Relaxed structures: R-3c Ba3W2O9(01-12) on F-43m ZnTe(110)

1 cell of Ba3W2O9(01-12) on 3 of ZnTe(110), with [01-1-1] along [1-1-2]; the film is strained by +4.3% and +0.2% in the plane and −1.4% along its normal. The learned potential PET-MAD placed the film on the substrate, for up to three pairs of terminations. DFT then relaxed up to 6 Å on each side of the interface, with the rest of the substrate held and the rest of the film rigid, and the same atoms of each slab alone.

The interface (24 Ba, 72 O, 27 Te, 16 W and 27 Zn atoms), relaxed in r2SCAN+rVV10:
166
Lattice="4.303 6.0853 0 -8.606 6.0853 0 0 0 53.76" pbc="T T F"
Te -2.155 4.4 6.714
Te 2.148 4.4 6.714
Te -2.155 10.485 6.714
Zn -4.308 5.62 7.442
Zn -0.005 5.62 7.442
Zn -4.308 11.705 7.442
Zn -2.153 3.059 8.975
Zn 2.15 3.059 8.975
Zn -2.153 9.144 8.975
Te -0.003 1.528 9.079
Te -4.306 7.613 9.079
Te -0.003 7.614 9.079
Te -2.151 4.547 11.183
Te 2.152 4.547 11.183
Zn -4.302 6.075 11.226
Zn 0.001 6.075 11.226
Te -2.151 10.633 11.183
Zn -4.302 12.16 11.226
Te 0 1.521 13.349
Zn -2.151 3.043 13.349
Zn 2.151 3.043 13.349
Te -4.303 7.607 13.349
Te 0 7.607 13.349
Zn -2.151 9.128 13.349
Zn 0 0 15.501
Te -6.454 4.564 15.501
Te -2.151 4.564 15.501
Te 2.151 4.564 15.501
Zn -4.303 6.085 15.501
Zn 0 6.085 15.501
Te 0 1.521 17.652
Zn -2.151 3.043 17.652
Zn 2.151 3.043 17.652
Te -4.303 7.607 17.652
Te 0 7.607 17.652
Zn -2.151 9.128 17.652
Te -2.151 4.574 19.81
Te 2.141 4.566 19.767
Zn -4.317 6.074 19.826
Zn -0.008 6.107 19.812
Zn 4.287 6.077 19.76
Te -2.18 10.629 19.836
Te -0.05 1.62 21.846
Zn -6.387 9.018 21.82
Te -0.022 7.687 21.921
Zn -2.222 9.139 22.042
Zn -2.228 3.182 22.057
Te -4.303 7.491 22.056
Zn -4.204 11.732 23.32
Te 2.177 4.441 23.924
Zn 0.03 5.989 23.858
Te -2.19 4.595 24.263
Zn -4.452 5.993 24.292
Te -2.244 10.45 24.317
O 0.601 6.696 25.626
O -7.355 7.615 25.886
O -4.569 6.908 26.11
Ba 0.043 3.784 26.788
Ba 3.661 5.813 26.804
O -0.478 9.028 26.885
W -6.017 7.446 27.06
W 0.44 7.535 27.204
O -2.152 2.1 27.433
O -5.638 9.212 27.413
O -6.609 5.588 27.536
O -1.196 6.439 27.657
O 1.183 5.822 28.306
Ba -3.659 4.781 28.416
Ba -2.801 8.685 28.396
O 0.927 1.597 28.525
O -5.191 7.084 28.951
O -0.818 4.23 29.257
O 0.088 7.953 29.256
O -4.274 11.303 29.331
W -6.973 6.046 29.501
W -0.482 5.993 29.549
O -5.871 4.665 29.998
Ba -1.601 1.523 30.128
Ba 2.095 3.483 30.147
O -2.094 6.59 30.162
O 0.59 5.966 31.008
O -7.092 6.99 31.043
O -2.984 3.915 31.133
O -3.773 9.026 31.113
O -0.297 3.384 32.024
O 3.46 5.266 32.017
Ba -4.51 6.439 31.984
Ba -0.873 8.428 31.984
W -1.93 3.94 32.608
W -4.063 10.017 32.61
O -1.685 5.709 32.888
O -5.778 8.874 32.947
O -2.46 10.814 32.893
O -2.435 1.95 32.955
Ba 1.178 5.175 33.746
O -3.39 8.409 33.746
Ba 0.364 1.2 33.757
O -3.674 4.052 33.751
O -1.286 3.592 34.549
O -4.626 10.513 34.543
O -5.379 6.756 34.611
O -0.301 7.731 34.606
W -3.003 2.447 34.887
W -5.134 8.524 34.889
O 1.836 2.991 35.473
Ba -2.556 6.019 35.516
O 2.387 7.199 35.475
Ba -1.893 10.116 35.52
O -3.287 3.428 36.388
O -4.096 8.59 36.378
O 0.198 5.516 36.465
O -7.606 6.446 36.469
Ba -0.54 2.926 37.333
Ba 3.097 4.915 37.333
O -4.933 5.956 37.373
O -1.176 7.837 37.365
W -6.566 6.512 37.957
W -0.093 6.503 37.959
O 1.51 7.3 38.242
O -6.32 8.281 38.237
O -1.808 5.361 38.296
O -2.768 10.607 38.303
O 0.296 0.539 39.099
Ba -4.272 3.772 39.105
O 0.58 4.895 39.094
Ba -3.458 7.747 39.095
O -5.922 6.164 39.898
O -0.656 7 39.892
O -1.409 3.242 39.96
O -4.937 10.303 39.955
W -1.164 5.011 40.238
W -3.336 11.104 40.236
O -2.8 5.563 40.822
O -2.249 9.771 40.824
Ba 1.414 2.506 40.865
Ba 2.077 6.603 40.869
O -0.126 5.076 41.727
O -7.922 6 41.737
O -3.631 2.886 41.794
O -4.5 8.074 41.791
Ba -5.236 5.475 42.722
Ba -1.528 7.42 42.728
O -1.007 2.378 42.805
O 2.752 4.289 42.803
W -2.666 2.966 43.32
W -4.746 9.006 43.319
O -2.396 4.745 43.573
O -3.157 9.846 43.579
O 1.133 7.084 43.728
O -6.435 7.875 43.723
O -4.019 7.4 44.385
O -0.119 9.207 44.388
Ba -0.385 0.37 44.512
Ba 0.646 4.21 44.505
O -2.075 2.675 45.298
O -5.223 9.468 45.296
O -5.97 5.731 45.438
O -1.045 6.812 45.438
W -5.755 7.559 45.709
W 0.607 7.623 45.714
Ba -3.258 5.116 46.032
Ba -2.53 9.167 46.039
O 1.193 1.889 46.231
O 1.551 6.199 46.234
O -4.536 7.46 47.035
O 0.107 8.736 47.04

The strained slab of R-3c Ba3W2O9(01-12) alone (24 Ba, 72 O and 16 W atoms), relaxed in r2SCAN+rVV10:
112
Lattice="4.303 6.0853 0 -8.606 6.0853 0 0 0 34.56" pbc="T T F"
O 1.062 6.322 6.663
O -7.17 7.579 6.665
O -4.327 7.066 7.447
O -0.368 8.834 7.442
Ba 0.146 3.847 7.665
Ba 3.709 5.891 7.662
W 0.565 7.423 7.996
W -5.968 7.476 7.999
O -2.082 2.131 8.292
O -5.77 9.301 8.294
O -6.499 5.571 8.419
O -1.054 6.289 8.418
Ba -3.752 4.737 9.227
Ba -2.757 8.597 9.219
O 0.885 1.543 9.322
O 1.292 5.822 9.32
O -5.288 7.164 9.988
O 0.043 7.963 9.983
O -0.734 4.209 10.134
O -4.266 11.266 10.132
W -6.986 6.031 10.388
W -0.459 5.986 10.388
O -5.878 4.665 10.903
O -2.116 6.575 10.903
Ba -1.593 1.526 10.999
Ba 2.102 3.48 11.002
O 0.507 6.066 11.912
O -7.235 6.964 11.915
O -3.004 3.911 11.979
O -3.784 9.03 11.978
Ba -4.543 6.444 12.84
Ba -0.905 8.433 12.84
O -0.329 3.389 12.88
O 3.427 5.271 12.873
W -1.962 3.945 13.464
W -4.095 10.022 13.466
O -1.717 5.714 13.744
O -2.492 10.819 13.749
O -2.468 1.955 13.811
O -5.811 8.88 13.803
Ba 0.332 1.206 14.613
O -3.707 4.057 14.607
Ba 1.145 5.18 14.602
O -3.423 8.414 14.602
O -1.319 3.598 15.405
O -4.658 10.518 15.399
O -5.412 6.761 15.467
O -0.334 7.736 15.462
W -3.035 2.452 15.743
W -5.166 8.53 15.746
O 1.803 2.996 16.329
O 2.354 7.204 16.331
Ba -2.588 6.024 16.372
Ba -1.925 10.121 16.376
O -3.319 3.433 17.244
O -4.128 8.595 17.234
O 0.166 5.521 17.321
O -7.638 6.451 17.325
Ba -0.573 2.931 18.189
Ba 3.065 4.92 18.189
O -4.965 5.961 18.229
O -1.208 7.842 18.221
W -6.598 6.517 18.813
W -0.125 6.508 18.815
O 1.478 7.306 19.098
O -6.353 8.286 19.093
O -1.841 5.366 19.152
O -2.8 10.612 19.16
O 0.263 0.544 19.956
Ba -4.304 3.777 19.961
O 0.547 4.9 19.951
Ba -3.49 7.752 19.951
O -0.688 7.005 20.748
O -1.442 3.247 20.816
O -5.954 6.169 20.754
O -4.97 10.308 20.811
W -1.196 5.016 21.094
W -3.368 11.11 21.092
Ba 1.382 2.511 21.721
O -2.833 5.568 21.678
Ba 2.045 6.608 21.725
O -2.281 9.776 21.68
O -0.158 5.082 22.583
O -7.955 6.005 22.593
O -4.532 8.079 22.647
O -3.663 2.891 22.65
Ba -5.268 5.48 23.579
Ba -1.56 7.425 23.584
O -1.039 2.384 23.661
O 2.72 4.294 23.659
W -2.698 2.972 24.176
W -4.779 9.011 24.175
O -2.429 4.75 24.429
O -3.19 9.851 24.435
O 1.101 7.089 24.584
O -6.467 7.88 24.579
O -4.051 7.405 25.241
O -0.151 9.212 25.244
Ba -0.417 0.375 25.368
Ba 0.614 4.215 25.361
O -2.107 2.68 26.154
O -5.256 9.473 26.152
O -6.002 5.736 26.294
O -1.078 6.817 26.294
W -5.787 7.564 26.566
W 0.575 7.628 26.57
Ba -3.291 5.121 26.888
Ba -2.563 9.172 26.895
O 1.161 1.894 27.087
O 1.518 6.204 27.09
O -4.568 7.465 27.891
O 0.074 8.741 27.896
